Relaxed structures from a DFT study of Rh(cyclo[CCHCHCHCH])(CO)2 adsorbed on Al/Rh-terminated RhAl(110)

They can include metastable forms and reference structures, such as a clean host or a free molecule. Learned potentials proposed many of the starting structures, and made any amorphous part.

A slab (Al56C7H4O2Rh57), relaxed in rev-vdW-DF2 with the first 56 atoms held:
126
Lattice="14.6469 0 0 -4.8823 12.0831 0 0 0 25" pbc="T T F"
Al 3.662 0 6
Al 10.985 0 6
Rh 1.221 0.863 6
Rh 8.544 0.863 6
Al 6.103 1.726 6
Al 13.426 1.726 6
Rh 3.662 2.589 6
Rh 10.985 2.589 6
Al 1.221 3.452 6
Al 8.544 3.452 6
Rh -1.221 4.315 6
Rh 6.103 4.315 6
Al 3.662 5.178 6
Al 10.985 5.178 6
Rh 1.221 6.042 6
Rh 8.544 6.042 6
Al -1.221 6.905 6
Al 6.103 6.905 6
Rh 3.662 7.768 6
Rh 10.985 7.768 6
Al 1.221 8.631 6
Al 8.544 8.631 6
Rh -1.221 9.494 6
Rh 6.103 9.494 6
Al -3.662 10.357 6
Al 3.662 10.357 6
Rh 1.221 11.22 6
Rh 8.544 11.22 6
Al 0 0 8.114
Al 7.323 0 8.114
Rh 4.882 0.863 8.114
Rh 12.206 0.863 8.114
Al 2.441 1.726 8.114
Al 9.765 1.726 8.114
Rh 0 2.589 8.114
Rh 7.323 2.589 8.114
Al 4.882 3.452 8.114
Al 12.206 3.452 8.114
Rh 2.441 4.315 8.114
Rh 9.765 4.315 8.114
Al 0 5.178 8.114
Al 7.323 5.178 8.114
Rh -2.441 6.042 8.114
Rh 4.882 6.042 8.114
Al 2.441 6.905 8.114
Al 9.765 6.905 8.114
Rh 0 7.768 8.114
Rh 7.323 7.768 8.114
Al -2.441 8.631 8.114
Al 4.882 8.631 8.114
Rh 2.441 9.494 8.114
Rh 9.765 9.494 8.114
Al 0 10.357 8.114
Al 7.323 10.357 8.114
Rh -2.441 11.22 8.114
Rh 4.882 11.22 8.114
Al 10.985 0.004 10.24
Rh 1.204 0.885 10.199
Rh 8.544 0.871 10.187
Rh 3.656 2.605 10.196
Rh 10.991 2.587 10.185
Al 1.219 3.452 10.248
Al 8.546 3.451 10.242
Rh -1.197 4.274 10.214
Rh 6.106 4.314 10.172
Al 3.668 5.193 10.244
Al 10.982 5.174 10.233
Rh 1.24 6.022 10.199
Rh 8.54 6.036 10.18
Al -1.225 6.903 10.231
Al 6.106 6.91 10.238
Rh 3.668 7.769 10.178
Rh 10.976 7.763 10.176
Al 1.222 8.64 10.233
Al 8.538 8.627 10.237
Rh -1.218 9.489 10.167
Rh 6.102 9.499 10.179
Al -3.674 10.338 10.22
Al 3.662 10.364 10.236
Rh 8.537 11.225 10.177
Rh 1.212 11.252 10.199
Al -1.209 12.07 10.241
Al 6.105 1.719 10.262
Al 13.427 1.724 10.277
Al 2.49 1.661 12.249
Rh 9.768 4.317 12.245
Rh 4.893 6.049 12.242
Rh 12.188 6.036 12.23
Rh -0.007 7.777 12.229
Rh 7.321 7.77 12.245
Rh 2.45 9.502 12.237
Rh 9.747 9.48 12.242
Rh -2.464 11.149 12.197
Rh 4.881 11.228 12.243
Rh 12.2 0.863 12.26
Rh 7.317 2.598 12.257
Al 4.904 3.465 12.304
Al 7.328 -0.001 12.445
Rh 4.862 0.79 12.382
Al 9.757 1.731 12.422
Al 12.186 3.455 12.427
Rh 2.404 4.384 12.38
Al -0.06 5.242 12.377
Al 7.338 5.193 12.418
Al 9.755 6.904 12.437
Al 2.439 6.967 12.4
Al -2.455 8.595 12.424
Al 4.888 8.645 12.424
Al 0.013 10.326 12.417
Al 7.314 10.344 12.424
Al 9.737 12.048 12.366
Rh 0.036 2.607 12.479
C 3.958 1.243 14.266
C 2.129 4.67 14.373
Rh 2.082 2.655 14.457
C 0.023 2.766 14.525
H -2.454 11.688 14.572
C 2.879 0.54 14.923
H 4.936 3.161 14.988
C 4.175 2.394 15.14
O 2.143 5.535 15.181
O -0.764 2.821 15.399
C 2.499 1.199 16.153
C 3.334 2.327 16.311
H 1.738 0.852 16.848
H 3.343 3.024 17.144

A slab (Al56C7H4O2Rh57), relaxed in rev-vdW-DF2 with the first 56 atoms held:
126
Lattice="14.6469 0 0 -4.8823 12.0831 0 0 0 25" pbc="T T F"
Al 3.662 0 6
Al 10.985 0 6
Rh 1.221 0.863 6
Rh 8.544 0.863 6
Al 6.103 1.726 6
Al 13.426 1.726 6
Rh 3.662 2.589 6
Rh 10.985 2.589 6
Al 1.221 3.452 6
Al 8.544 3.452 6
Rh -1.221 4.315 6
Rh 6.103 4.315 6
Al 3.662 5.178 6
Al 10.985 5.178 6
Rh 1.221 6.042 6
Rh 8.544 6.042 6
Al -1.221 6.905 6
Al 6.103 6.905 6
Rh 3.662 7.768 6
Rh 10.985 7.768 6
Al 1.221 8.631 6
Al 8.544 8.631 6
Rh -1.221 9.494 6
Rh 6.103 9.494 6
Al -3.662 10.357 6
Al 3.662 10.357 6
Rh 1.221 11.22 6
Rh 8.544 11.22 6
Al 0 0 8.114
Al 7.323 0 8.114
Rh 4.882 0.863 8.114
Rh 12.206 0.863 8.114
Al 2.441 1.726 8.114
Al 9.765 1.726 8.114
Rh 0 2.589 8.114
Rh 7.323 2.589 8.114
Al 4.882 3.452 8.114
Al 12.206 3.452 8.114
Rh 2.441 4.315 8.114
Rh 9.765 4.315 8.114
Al 0 5.178 8.114
Al 7.323 5.178 8.114
Rh -2.441 6.042 8.114
Rh 4.882 6.042 8.114
Al 2.441 6.905 8.114
Al 9.765 6.905 8.114
Rh 0 7.768 8.114
Rh 7.323 7.768 8.114
Al -2.441 8.631 8.114
Al 4.882 8.631 8.114
Rh 2.441 9.494 8.114
Rh 9.765 9.494 8.114
Al 0 10.357 8.114
Al 7.323 10.357 8.114
Rh -2.441 11.22 8.114
Rh 4.882 11.22 8.114
Al 3.67 0 10.24
Rh 1.234 0.873 10.205
Rh 8.545 0.862 10.183
Al 6.114 1.729 10.231
Rh 3.667 2.592 10.187
Rh 11.009 2.551 10.213
Al 1.224 3.463 10.24
Al 8.549 3.452 10.233
Rh -1.206 4.298 10.19
Rh 6.106 4.316 10.176
Al 3.667 5.187 10.231
Al 10.988 5.176 10.234
Rh 1.22 6.044 10.176
Rh 8.542 6.045 10.177
Al -1.227 6.908 10.234
Al 6.1 6.896 10.234
Rh 3.66 7.767 10.178
Rh 10.958 7.802 10.213
Al 1.218 8.63 10.232
Al 8.53 8.617 10.244
Rh -1.232 9.511 10.193
Rh 6.091 9.488 10.168
Al 3.652 10.357 10.234
Rh 1.22 11.22 10.18
Rh 8.542 11.218 10.197
Al 6.087 12.075 10.244
Al 13.429 1.732 10.268
Al -3.657 10.357 10.268
Al 0.041 0.029 12.246
Rh 4.917 0.867 12.23
Rh 7.333 2.596 12.242
Rh 9.761 4.314 12.232
Rh 2.456 4.351 12.229
Rh -2.442 6.041 12.232
Rh 4.884 6.046 12.245
Rh 7.305 7.736 12.242
Rh 0.004 7.769 12.238
Rh 2.436 9.489 12.241
Rh 4.848 11.212 12.243
Rh -0.003 2.639 12.294
Al 7.241 10.296 12.278
Rh -2.398 11.203 12.295
Al 7.325 0.003 12.433
Rh 12.132 0.878 12.409
Al 9.728 1.746 12.429
Al 2.504 1.774 12.377
Al 4.918 3.478 12.383
Al 12.184 3.482 12.417
Al -0.01 5.217 12.4
Al 7.328 5.167 12.435
Al 2.441 6.918 12.429
Al 9.769 6.855 12.425
Al -2.418 8.603 12.417
Al 4.854 8.612 12.417
Rh 9.756 9.414 12.41
Al 0.028 10.339 12.401
Rh 8.608 11.262 14.148
C 12.181 0.733 14.448
C 9.644 9.514 14.45
C 0.488 0.347 14.502
C 0.522 1.792 14.502
C -3.02 11.988 14.503
C 2.708 1.061 14.679
C 1.892 2.21 14.678
H -0.333 2.427 14.755
H -2.701 10.972 14.754
H 3.777 1.034 14.902
H 2.218 3.228 14.901
O 11.721 1.201 15.422
O 9.942 8.927 15.422

A slab (Al56C7H4O2Rh57), relaxed in rev-vdW-DF2 with the first 56 atoms held:
126
Lattice="14.6469 0 0 -4.8823 12.0831 0 0 0 25" pbc="T T F"
Al 3.662 0 6
Al 10.985 0 6
Rh 1.221 0.863 6
Rh 8.544 0.863 6
Al 6.103 1.726 6
Al 13.426 1.726 6
Rh 3.662 2.589 6
Rh 10.985 2.589 6
Al 1.221 3.452 6
Al 8.544 3.452 6
Rh -1.221 4.315 6
Rh 6.103 4.315 6
Al 3.662 5.178 6
Al 10.985 5.178 6
Rh 1.221 6.042 6
Rh 8.544 6.042 6
Al -1.221 6.905 6
Al 6.103 6.905 6
Rh 3.662 7.768 6
Rh 10.985 7.768 6
Al 1.221 8.631 6
Al 8.544 8.631 6
Rh -1.221 9.494 6
Rh 6.103 9.494 6
Al -3.662 10.357 6
Al 3.662 10.357 6
Rh 1.221 11.22 6
Rh 8.544 11.22 6
Al 0 0 8.114
Al 7.323 0 8.114
Rh 4.882 0.863 8.114
Rh 12.206 0.863 8.114
Al 2.441 1.726 8.114
Al 9.765 1.726 8.114
Rh 0 2.589 8.114
Rh 7.323 2.589 8.114
Al 4.882 3.452 8.114
Al 12.206 3.452 8.114
Rh 2.441 4.315 8.114
Rh 9.765 4.315 8.114
Al 0 5.178 8.114
Al 7.323 5.178 8.114
Rh -2.441 6.042 8.114
Rh 4.882 6.042 8.114
Al 2.441 6.905 8.114
Al 9.765 6.905 8.114
Rh 0 7.768 8.114
Rh 7.323 7.768 8.114
Al -2.441 8.631 8.114
Al 4.882 8.631 8.114
Rh 2.441 9.494 8.114
Rh 9.765 9.494 8.114
Al 0 10.357 8.114
Al 7.323 10.357 8.114
Rh -2.441 11.22 8.114
Rh 4.882 11.22 8.114
Al 3.662 0 10.236
Al 10.987 0.014 10.248
Rh 8.563 0.835 10.211
Rh 1.223 0.863 10.179
Al 6.102 1.729 10.234
Al 13.429 1.735 10.232
Rh 3.66 2.586 10.18
Rh 10.988 2.59 10.171
Al 1.219 3.452 10.236
Al 8.543 3.458 10.227
Rh -1.214 4.312 10.173
Rh 6.097 4.32 10.17
Al 3.653 5.169 10.233
Al 10.984 5.184 10.232
Rh 1.219 6.043 10.181
Rh 8.524 6.086 10.224
Al -1.22 6.907 10.227
Al 6.091 6.903 10.246
Rh 3.653 7.765 10.183
Rh 10.97 7.785 10.202
Al 1.213 8.63 10.238
Rh -1.219 9.498 10.18
Rh 6.09 9.494 10.203
Al -3.65 10.362 10.244
Rh 1.22 11.22 10.182
Rh 8.561 11.216 10.173
Al 8.549 8.636 10.269
Al 3.653 10.355 10.254
Rh 4.878 0.866 12.242
Rh 12.215 0.904 12.238
Rh 0.001 2.592 12.243
Rh 7.316 2.601 12.232
Rh 2.432 4.304 12.243
Rh 9.763 4.315 12.223
Rh -2.42 6.04 12.221
Rh 4.868 6.004 12.237
Rh -0.005 7.766 12.245
Rh 2.412 9.498 12.244
Rh -2.436 11.228 12.246
Rh 9.765 9.478 12.325
Al 7.38 10.456 12.274
Al 0.014 0.022 12.4
Al 7.285 0.028 12.403
Al 2.437 1.729 12.419
Al 9.758 1.773 12.403
Al 4.875 3.433 12.423
Al 12.212 3.472 12.412
Al 0.001 5.176 12.428
Al 7.322 5.167 12.359
Al 2.405 6.879 12.423
Rh 7.326 7.831 12.36
Al 4.787 8.544 12.372
Al -2.422 8.629 12.379
Al -0.011 10.358 12.424
Rh 4.847 11.278 12.409
Al 9.814 6.856 12.548
Rh 5.952 9.58 14.234
C 7.753 8.574 14.38
C 9.077 9.225 14.501
C 4.884 11.325 14.454
C 7.969 7.17 14.603
H 7.186 6.463 14.876
C 9.385 6.94 14.859
C 10.019 8.198 14.856
H 9.189 10.251 14.853
H 11.057 8.38 15.134
H 9.816 6.016 15.238
O 4.56 12.018 15.346
C 5.339 8.713 15.802
O 4.967 8.115 16.713

A slab (Al56C7H4O2Rh57), relaxed in rev-vdW-DF2 with the first 56 atoms held:
126
Lattice="14.6469 0 0 -4.8823 12.0831 0 0 0 25" pbc="T T F"
Al 3.662 0 6
Al 10.985 0 6
Rh 1.221 0.863 6
Rh 8.544 0.863 6
Al 6.103 1.726 6
Al 13.426 1.726 6
Rh 3.662 2.589 6
Rh 10.985 2.589 6
Al 1.221 3.452 6
Al 8.544 3.452 6
Rh -1.221 4.315 6
Rh 6.103 4.315 6
Al 3.662 5.178 6
Al 10.985 5.178 6
Rh 1.221 6.042 6
Rh 8.544 6.042 6
Al -1.221 6.905 6
Al 6.103 6.905 6
Rh 3.662 7.768 6
Rh 10.985 7.768 6
Al 1.221 8.631 6
Al 8.544 8.631 6
Rh -1.221 9.494 6
Rh 6.103 9.494 6
Al -3.662 10.357 6
Al 3.662 10.357 6
Rh 1.221 11.22 6
Rh 8.544 11.22 6
Al 0 0 8.114
Al 7.323 0 8.114
Rh 4.882 0.863 8.114
Rh 12.206 0.863 8.114
Al 2.441 1.726 8.114
Al 9.765 1.726 8.114
Rh 0 2.589 8.114
Rh 7.323 2.589 8.114
Al 4.882 3.452 8.114
Al 12.206 3.452 8.114
Rh 2.441 4.315 8.114
Rh 9.765 4.315 8.114
Al 0 5.178 8.114
Al 7.323 5.178 8.114
Rh -2.441 6.042 8.114
Rh 4.882 6.042 8.114
Al 2.441 6.905 8.114
Al 9.765 6.905 8.114
Rh 0 7.768 8.114
Rh 7.323 7.768 8.114
Al -2.441 8.631 8.114
Al 4.882 8.631 8.114
Rh 2.441 9.494 8.114
Rh 9.765 9.494 8.114
Al 0 10.357 8.114
Al 7.323 10.357 8.114
Rh -2.441 11.22 8.114
Rh 4.882 11.22 8.114
Al 10.986 0.003 10.227
Rh 1.212 0.861 10.183
Rh 8.529 0.881 10.202
Al 13.419 1.726 10.238
Rh 3.649 2.589 10.203
Rh 10.986 2.594 10.18
Al 8.556 3.457 10.244
Rh -1.221 4.316 10.182
Rh 6.12 4.312 10.172
Al 3.664 5.192 10.248
Al 10.985 5.179 10.236
Rh 1.239 6.014 10.211
Rh 8.546 6.042 10.179
Al -1.222 6.908 10.234
Al 6.105 6.913 10.232
Rh 3.664 7.769 10.171
Rh 10.983 7.764 10.18
Al 1.219 8.637 10.227
Al 8.542 8.631 10.236
Rh -1.227 9.499 10.17
Rh 6.109 9.491 10.173
Al -3.671 10.348 10.234
Al 3.66 10.363 10.232
Rh 8.543 11.221 10.181
Rh 1.201 11.264 10.224
Al -1.232 12.081 10.246
Al 6.107 1.731 10.269
Al 1.212 3.45 10.254
Rh 12.201 0.861 12.245
Rh -0.029 2.594 12.244
Rh 9.77 4.324 12.246
Rh 12.202 6.044 12.242
Rh 4.892 6.082 12.238
Rh -0.008 7.78 12.232
Rh 7.324 7.771 12.243
Rh 2.44 9.494 12.223
Rh 9.756 9.483 12.243
Rh -2.456 11.183 12.237
Rh 4.903 11.218 12.221
Rh 7.324 2.574 12.324
Al 4.938 3.552 12.273
Rh 4.886 0.927 12.361
Al 2.346 1.639 12.372
Al 9.784 1.725 12.379
Al 12.194 3.453 12.424
Rh 2.406 4.374 12.41
Al -0.038 5.207 12.404
Al 7.337 5.201 12.399
Al 9.76 6.907 12.419
Al 2.434 6.952 12.403
Al -2.449 8.612 12.423
Al 4.889 8.651 12.412
Al -0.002 10.347 12.36
Al 7.324 10.354 12.428
Al 9.729 12.058 12.423
Al 2.491 12.035 12.55
Rh 3.51 2.674 14.235
C 5.313 1.671 14.38
C 6.633 2.33 14.5
C 2.444 4.42 14.453
C 5.538 0.269 14.605
H 6.74 3.358 14.849
C 6.955 0.047 14.86
C 7.582 1.309 14.855
H -0.123 11.64 14.878
H 8.619 1.498 15.133
H 2.509 11.21 15.241
O 2.124 5.115 15.346
C 2.894 1.81 15.804
O 2.517 1.215 16.715
